Relaxed structures from a DFT study of gaseous WF4Cl2; name: dichlorotetrafluorotungsten

They can include metastable forms and fragments. An ion may have rearranged or come apart. Learned potentials proposed many of the starting structures.

The neutral form of WF4Cl2 (2 Cl, 4 F and 1 W atoms, singlet), relaxed in ωB97X-D3(BJ):
7
pbc="F F F"
W 0 0 0
F -0.347 1.791 0.216
F -0.546 -0.311 1.727
F 0.345 -1.792 -0.217
F 0.548 0.311 -1.726
Cl 2.124 0.325 0.731
Cl -2.124 -0.324 -0.731

The cation of WF4Cl2 (2 Cl, 4 F and 1 W atoms, charge +1, doublet), relaxed in ωB97X-D3(BJ):
7
pbc="F F F"
W 0.071 -0.186 -0.179
F -1.506 -1.049 0.037
F 0.934 -1.702 0.246
F 1.666 0.625 -0.449
F -0.257 -0.074 -1.942
Cl 0.058 0.492 2.08
Cl -0.966 1.893 0.207

The anion of WF4Cl2 (2 Cl, 4 F and 1 W atoms, charge -1, doublet), relaxed in ωB97X-D3(BJ):
7
pbc="F F F"
W 0.018 -0.048 -0.045
F -1.615 -0.897 0.197
F 0.899 -1.743 0.013
F 1.656 0.785 -0.307
F -0.145 -0.294 -1.934
Cl 0.266 0.164 2.291
Cl -1.078 2.033 -0.216
